Relaxed point defects in ZrAs2O7 (P-1)

Each is one defect in a periodic cell, named by the atoms that it adds and removes. Nearby atoms may have rearranged, and its site needn't be the most stable one. Unless it was free, the lattice is the bulk crystal's, which may come from another functional.

One interstitial He atom (As4HeO14Zr2), relaxed in r2SCAN with the lattice free:
21
Lattice="-0.147 -0.089 5.6171 7.0798 -0.0436 0.0332 2.741 8.2041 5.661" pbc="T T T"
O 2.709 0.206 1.512
O 1.274 2.507 2.578
O 4.196 2.202 3.037
O 6.514 1.14 4.095
As 7.644 2.475 4.11
As 4.779 1.256 4.276
Zr 6.925 5.932 4.349
O 6.766 3.855 4.414
O 1.645 2.144 5.278
O 5.251 6.167 5.57
O 4.477 1.904 5.776
O 8.067 5.95 6.088
O 2.964 4.236 6.905
Zr 2.81 2.157 6.997
He 6.073 3.609 7.081
As 4.951 6.833 7.065
As 2.087 5.611 7.238
O 3.216 6.949 7.245
O 5.532 5.907 8.319
O 8.481 5.56 8.784
O 7.029 7.882 9.814
